Relaxed surfaces of Sc2N (Fd-3m)

Miller indices refer to the conventional cell with roughly a = 9.2 Å. A slab's termination, or an adsorbate's site, needn't be the most stable one. Unless it was free, the lattice is the bulk crystal's, which may come from another functional.

A (100) slab (12 N and 24 Sc atoms), relaxed in r2SCAN:
36
Lattice="6.4617 0 0 0 6.4617 0 0 0 26.4438" pbc="T T F"
Sc 0.136 0 7.51
Sc 3.095 0 7.51
N 1.615 1.582 7.566
Sc 0.118 3.231 7.622
Sc 3.113 3.231 7.622
N 1.615 4.88 7.566
Sc 1.615 1.703 9.773
Sc 4.846 1.702 9.83
N 3.233 3.231 9.792
N 6.46 3.231 9.792
Sc 1.615 4.759 9.773
Sc 4.846 4.76 9.83
Sc 3.324 3.231 12.022
Sc 6.369 3.231 12.022
Sc 3.318 0 12.148
Sc 6.375 0 12.148
N 4.846 1.613 12.074
N 4.846 4.849 12.074
Sc 4.846 1.529 14.296
Sc 4.846 4.933 14.296
N 3.233 0 14.37
N 6.459 0 14.37
Sc 1.615 1.523 14.422
Sc 1.615 4.939 14.422
Sc 0.087 0 16.613
Sc 3.144 0 16.613
N 1.615 1.613 16.652
Sc 0.087 3.231 16.671
Sc 3.144 3.231 16.671
N 1.615 4.848 16.652
Sc 1.615 1.733 18.822
Sc 1.615 4.728 18.822
Sc 4.846 1.751 18.934
N 3.265 3.231 18.878
N 6.428 3.231 18.878
Sc 4.846 4.711 18.934

A (311) slab (16 N and 32 Sc atoms), relaxed in r2SCAN with the first 17 atoms held:
48
Lattice="6.4617 0 0 -3.2308 10.7154 0 0 0 26.6281" pbc="T T F"
N -1.615 8.28 11.583
Sc -0.086 9.767 12.217
Sc 3.316 9.767 12.217
Sc 4.846 4.487 12.253
Sc 1.615 4.435 12.363
N 1.615 0.487 12.961
N 0 5.845 12.961
N 3.231 5.845 12.961
Sc -1.615 7.254 13.558
Sc 0.086 1.922 13.704
Sc 3.145 1.922 13.704
Sc 1.615 7.203 13.668
N 1.615 3.409 14.338
Sc 0.086 4.896 14.972
Sc 3.145 4.896 14.972
Sc -1.615 10.332 15.009
Sc 1.615 10.28 15.118
N 1.615 10.546 7.765
Sc -0.13 1.037 8.239
Sc 3.361 1.037 8.239
N 4.846 2.533 8.965
Sc 1.615 9.406 9.416
Sc -0.127 3.977 9.503
Sc 3.358 3.977 9.503
Sc -1.615 9.352 9.597
N -0.002 0.036 10.224
N 3.233 0.036 10.224
N 4.846 5.306 10.249
Sc 1.615 1.378 10.908
Sc 4.846 1.42 10.874
Sc -0.088 6.782 10.945
Sc 3.319 6.782 10.945
N 0.002 0.981 15.723
N 3.228 0.981 15.723
N 1.615 6.328 15.701
Sc 1.615 2.411 16.294
Sc 4.846 2.338 16.387
Sc 0.087 7.782 16.405
Sc 3.143 7.782 16.405
N 1.615 9.247 17.089
Sc 1.615 5.477 17.714
Sc 3.321 0.013 17.75
Sc 6.371 0.013 17.75
Sc -1.615 5.44 17.808
N -0.02 6.797 18.378
N 3.25 6.797 18.378
Sc -1.615 8.127 19.001
Sc 1.615 8.177 18.982

A (111) slab (8 N and 16 Sc atoms), relaxed in r2SCAN with the first 12 atoms held:
24
Lattice="6.4617 0 0 -3.2308 5.596 0 0 0 24.0979" pbc="T T F"
N 0 0 10.088
N 3.231 0 10.088
N -1.615 2.798 10.088
Sc 4.846 0.933 11.302
Sc 1.615 0.834 11.372
Sc -0.086 3.78 11.372
Sc 3.316 3.78 11.372
N -1.615 4.663 12.726
Sc 1.615 2.798 14.15
Sc -1.615 2.897 14.08
Sc -3.145 5.547 14.08
Sc -0.086 5.547 14.08
N 4.846 0.933 7.788
Sc -0.117 1.798 8.751
Sc 3.348 1.798 8.751
Sc 1.615 4.799 8.751
Sc -1.615 4.663 8.883
N 1.615 0.93 15.329
N -0.003 3.732 15.329
N 3.234 3.732 15.329
Sc 0.074 1.908 16.627
Sc 3.157 1.908 16.627
Sc 1.615 4.577 16.627
Sc -1.615 4.663 16.58

A (211) slab (24 N and 48 Sc atoms), relaxed in r2SCAN with the first 36 atoms held:
72
Lattice="6.4617 0 0 0 15.8278 0 0 0 26.9751" pbc="T T F"
N 0 10.552 11.131
N 3.231 10.552 11.131
Sc 0.086 14.544 11.082
Sc 3.145 14.544 11.082
Sc 3.316 6.56 11.181
Sc 6.376 6.56 11.181
Sc 1.615 11.836 11.965
N 1.615 0 12.064
Sc 4.846 4.062 12.064
N 4.846 7.914 12.064
Sc 4.846 11.766 12.064
Sc 1.615 3.992 12.163
Sc 3.316 9.268 12.947
Sc 6.376 9.268 12.947
Sc 0.086 1.284 13.046
Sc 3.145 1.284 13.046
N 0 5.276 12.997
N 3.231 5.276 12.997
Sc 4.846 6.56 13.83
N 1.615 2.638 13.929
Sc 1.615 6.49 13.929
N 4.846 10.552 13.929
Sc 1.615 14.614 13.929
Sc 4.846 14.544 14.028
Sc 0.086 3.992 14.812
Sc 3.145 3.992 14.812
N 0 0 14.862
N 3.231 0 14.862
Sc 3.316 11.836 14.911
Sc 6.376 11.836 14.911
Sc 1.615 1.284 15.696
Sc 4.846 1.214 15.794
N 1.615 5.276 15.794
Sc 4.846 9.338 15.794
N 4.846 13.19 15.794
Sc 1.615 9.268 15.893
Sc 3.334 1.36 7.58
Sc 6.359 1.36 7.58
Sc 4.846 14.668 8.334
N 4.846 2.724 8.442
Sc 1.615 14.595 8.418
N 0.01 0.035 9.306
N 3.221 0.035 9.306
Sc 3.363 4.031 9.261
Sc 6.33 4.031 9.261
Sc 0.074 11.868 9.33
Sc 3.156 11.868 9.33
Sc 4.846 1.282 10.138
Sc 1.615 1.258 10.206
N 4.846 5.225 10.237
Sc 1.615 9.343 10.202
N 1.615 13.217 10.224
Sc 4.846 9.28 10.286
Sc 0.086 6.565 16.737
Sc 3.145 6.565 16.737
N 3.245 10.542 16.712
N 6.447 10.542 16.712
Sc 3.353 14.587 16.725
Sc 6.34 14.587 16.725
N 4.846 15.74 17.318
Sc 1.615 4.082 17.609
Sc 4.846 11.827 17.558
Sc 4.846 4.014 17.696
N 1.615 7.886 17.659
Sc 1.615 11.731 17.723
N 3.252 5.25 18.517
N 6.44 5.25 18.517
Sc 0.116 9.266 18.607
Sc 3.115 9.266 18.607
N 1.615 10.416 19.205
Sc 1.615 6.499 19.334
Sc 4.846 6.412 19.389
